Relaxed point defects in BaTi2Ir2 (I4/mmm)

Each is one defect in a periodic cell, named by the atoms that it adds and removes. Nearby atoms may have rearranged, and its site needn't be the most stable one. Unless it was free, the lattice is the bulk crystal's, which may come from another functional.

One interstitial O atom (Ba10Ir20OTi20), relaxed in r2SCAN with the lattice free:
51
Lattice="-8.6203 4.3101 0 -4.3101 -8.6203 0 0 0 11.468" pbc="T T T"
Ba -12.903 -4.294 0.013
Ba -8.617 -4.317 0.025
Ba -4.331 -4.339 0.013
Ba -8.594 -0.031 0.013
Ba -4.329 0.017 0.013
Ir -2.152 -2.162 1.088
Ir -6.463 -6.497 1.536
Ir -6.437 -2.163 1.536
Ir -10.771 -2.137 1.536
Ir -6.487 2.149 1.536
Ti -4.307 -6.472 2.906
Ti -10.781 -4.327 2.895
Ti -6.453 -4.307 2.895
Ti -2.157 -4.264 2.881
Ti -8.627 -2.153 2.895
Ti -4.254 -2.156 2.881
Ti -2.146 -0.059 2.881
Ti -6.462 -0.007 2.906
Ti -8.67 2.143 2.881
Ti -4.296 2.14 2.895
O -2.152 -2.162 3.229
Ir -12.9 -4.293 4.278
Ir -8.617 -4.317 4.258
Ir -4.334 -4.34 4.278
Ir -8.593 -0.034 4.278
Ir -4.33 0.02 4.278
Ba -6.47 -6.482 5.736
Ba -10.764 -2.152 5.736
Ba -6.452 -2.17 5.736
Ba -6.471 2.156 5.736
Ba -2.152 -2.162 5.799
Ir -12.916 -4.304 7.213
Ir -8.617 -4.317 7.225
Ir -4.317 -4.329 7.212
Ir -8.604 -0.017 7.213
Ir -4.319 0.004 7.213
Ti -4.307 -6.472 8.597
Ti -10.772 -4.314 8.596
Ti -6.462 -4.32 8.596
Ti -8.614 -2.162 8.596
Ti -4.307 -2.161 8.597
Ti -10.773 -0.007 8.597
Ti -6.462 -0.007 8.597
Ti -2.151 -0.007 8.597
Ti -8.617 2.147 8.597
Ti -4.31 2.149 8.596
Ir -6.467 -6.473 9.967
Ir -10.767 -2.161 9.967
Ir -6.461 -2.167 9.967
Ir -2.152 -2.162 9.975
Ir -6.463 2.153 9.967
